Relaxed surfaces of LaLiSi (P4/nmm)

Miller indices refer to the conventional cell with roughly a = 4.3 Å, c = 7.0 Å. A slab's termination, or an adsorbate's site, needn't be the most stable one. Unless it was free, the lattice is the bulk crystal's, which may come from another functional.

A (001) slab (4 La, 4 Li and 4 Si atoms), relaxed in RPBE:
12
Lattice="4.4707 0 0 0 4.4707 0 0 0 27.0984" pbc="T T F"
La 1.118 1.118 7.994
Si 3.353 3.353 8.528
Li 3.353 1.118 10.105
Li 1.118 3.353 10.105
Si 1.118 1.118 11.619
La 3.353 3.353 12.31
La 1.118 1.118 14.789
Si 3.353 3.353 15.479
Li 3.353 1.118 16.993
Li 1.118 3.353 16.993
Si 1.118 1.118 18.571
La 3.353 3.353 19.104

A (001) slab with H added as an adsorbate (1 H, 8 La, 8 Li and 8 Si atoms), relaxed in RPBE with the first 12 atoms held:
25
Lattice="4.4707 4.4707 0 -4.4707 4.4707 0 0 0 27.0984" pbc="T T F"
La 1.118 1.118 6.744
La 1.118 5.588 6.744
Si -1.118 3.353 7.278
Si 3.353 3.353 7.278
Li -1.118 1.118 8.855
Li -3.353 3.353 8.855
Li 1.118 3.353 8.855
Li -1.118 5.588 8.855
Si 1.118 1.118 10.369
Si 1.118 5.588 10.369
La -1.118 3.353 11.06
La 3.353 3.353 11.06
La -3.341 5.588 13.524
La 1.106 5.588 13.457
Si -1.12 3.339 14.26
Si 3.351 3.367 14.26
Li 1.103 3.383 15.709
Li -1.079 5.588 15.655
Li 3.236 5.588 15.697
Li 1.103 7.793 15.709
Si 1.026 1.118 17.238
Si 1.079 5.588 17.338
La 3.309 3.311 17.786
La -1.162 3.395 17.786
H -2.223 5.588 18.305

A (001) slab with H added as an adsorbate (1 H, 8 La, 8 Li and 8 Si atoms), relaxed in RPBE with the first 12 atoms held:
25
Lattice="4.4707 4.4707 0 -4.4707 4.4707 0 0 0 27.0984" pbc="T T F"
La 1.118 1.118 6.744
La 1.118 5.588 6.744
Si -1.118 3.353 7.278
Si 3.353 3.353 7.278
Li -1.118 1.118 8.855
Li -3.353 3.353 8.855
Li 1.118 3.353 8.855
Li -1.118 5.588 8.855
Si 1.118 1.118 10.369
Si 1.118 5.588 10.369
La -1.118 3.353 11.06
La 3.353 3.353 11.06
La 1.114 1.114 13.495
La 1.125 5.596 13.454
Si 3.349 3.349 14.289
Si -1.101 3.37 14.255
Li -1.154 1.162 15.689
Li -3.308 3.316 15.689
Li 1.116 3.443 15.725
Li -1.028 5.587 15.725
Si 1.154 1.154 17.186
Si 1.164 5.634 17.393
La -1.097 3.374 17.828
La 3.424 3.424 17.754
H 0.714 0.714 18.653

A (001) slab with H added as an adsorbate (1 H, 8 La, 8 Li and 8 Si atoms), relaxed in RPBE with the first 12 atoms held:
25
Lattice="4.4707 4.4707 0 -4.4707 4.4707 0 0 0 27.0984" pbc="T T F"
La 1.118 1.118 6.744
La 1.118 5.588 6.744
Si -1.118 3.353 7.278
Si 3.353 3.353 7.278
Li -1.118 1.118 8.855
Li -3.353 3.353 8.855
Li 1.118 3.353 8.855
Li -1.118 5.588 8.855
Si 1.118 1.118 10.369
Si 1.118 5.588 10.369
La -1.118 3.353 11.06
La 3.353 3.353 11.06
La 1.118 1.118 13.478
La 1.118 5.588 13.452
Si -1.118 3.353 14.278
Si 3.353 3.353 14.278
Li 1.118 3.42 15.707
Li -1.051 5.588 15.707
Li 3.286 5.588 15.707
Li 1.118 7.757 15.707
Si 1.118 1.118 17.133
Si 1.118 5.588 17.397
La -1.118 3.353 17.783
La 3.353 3.353 17.783
H 1.118 1.118 18.716

A (001) slab with CO added as an adsorbate (1 C, 8 La, 8 Li, 1 O and 8 Si atoms), relaxed in RPBE with the first 12 atoms held:
26
Lattice="4.4707 4.4707 0 -4.4707 4.4707 0 0 0 27.0984" pbc="T T F"
La 1.118 1.118 6.744
La 1.118 5.588 6.744
Si -1.118 3.353 7.278
Si 3.353 3.353 7.278
Li -1.118 1.118 8.855
Li -3.353 3.353 8.855
Li 1.118 3.353 8.855
Li -1.118 5.588 8.855
Si 1.118 1.118 10.369
Si 1.118 5.588 10.369
La -1.118 3.353 11.06
La 3.353 3.353 11.06
La 1.121 5.587 13.537
La -3.358 5.578 13.572
Si -1.119 3.367 14.25
Si 3.352 3.354 14.197
Li 1.161 3.389 15.783
Li -1.08 5.634 15.795
Li 3.325 5.588 15.775
Li 1.101 7.771 15.766
Si -3.373 5.567 17.24
Si 1.127 5.573 17.343
La -1.151 3.397 18.007
La 3.419 3.441 18.035
C -3.499 4.495 19.027
O -2.494 4.377 19.796

A (001) slab with CO added as an adsorbate (1 C, 8 La, 8 Li, 1 O and 8 Si atoms), relaxed in RPBE with the first 12 atoms held:
26
Lattice="4.4707 4.4707 0 -4.4707 4.4707 0 0 0 27.0984" pbc="T T F"
La 1.118 1.118 6.744
La 1.118 5.588 6.744
Si -1.118 3.353 7.278
Si 3.353 3.353 7.278
Li -1.118 1.118 8.855
Li -3.353 3.353 8.855
Li 1.118 3.353 8.855
Li -1.118 5.588 8.855
Si 1.118 1.118 10.369
Si 1.118 5.588 10.369
La -1.118 3.353 11.06
La 3.353 3.353 11.06
La -3.344 5.586 13.561
La 1.109 5.586 13.561
Si -1.118 3.344 14.215
Si 3.353 3.365 14.225
Li -1.118 1.13 15.763
Li 1.117 3.35 15.777
Li -1.118 5.595 15.766
Li 1.119 7.821 15.777
Si -3.346 5.58 17.322
Si 1.11 5.58 17.322
La -1.118 3.4 17.972
La 3.353 3.353 17.967
C -1.118 5.419 19.529
O -1.118 6.396 20.224

A (001) slab with CO added as an adsorbate (1 C, 8 La, 8 Li, 1 O and 8 Si atoms), relaxed in RPBE with the first 12 atoms held:
26
Lattice="4.4707 4.4707 0 -4.4707 4.4707 0 0 0 27.0984" pbc="T T F"
La 1.118 1.118 6.744
La 1.118 5.588 6.744
Si -1.118 3.353 7.278
Si 3.353 3.353 7.278
Li -1.118 1.118 8.855
Li -3.353 3.353 8.855
Li 1.118 3.353 8.855
Li -1.118 5.588 8.855
Si 1.118 1.118 10.369
Si 1.118 5.588 10.369
La -1.118 3.353 11.06
La 3.353 3.353 11.06
La 1.118 5.588 13.39
La 1.118 1.118 13.55
Si -1.118 3.353 14.27
Si 3.353 3.353 14.27
Li 1.118 3.49 15.68
Li -0.98 5.588 15.68
Li 3.216 5.588 15.68
Li 1.118 7.686 15.68
Si 1.118 1.118 17.076
Si 1.118 5.588 17.386
La -1.118 3.353 17.83
La 3.353 3.353 17.83
C 1.118 1.118 18.858
O 1.118 1.118 20.079
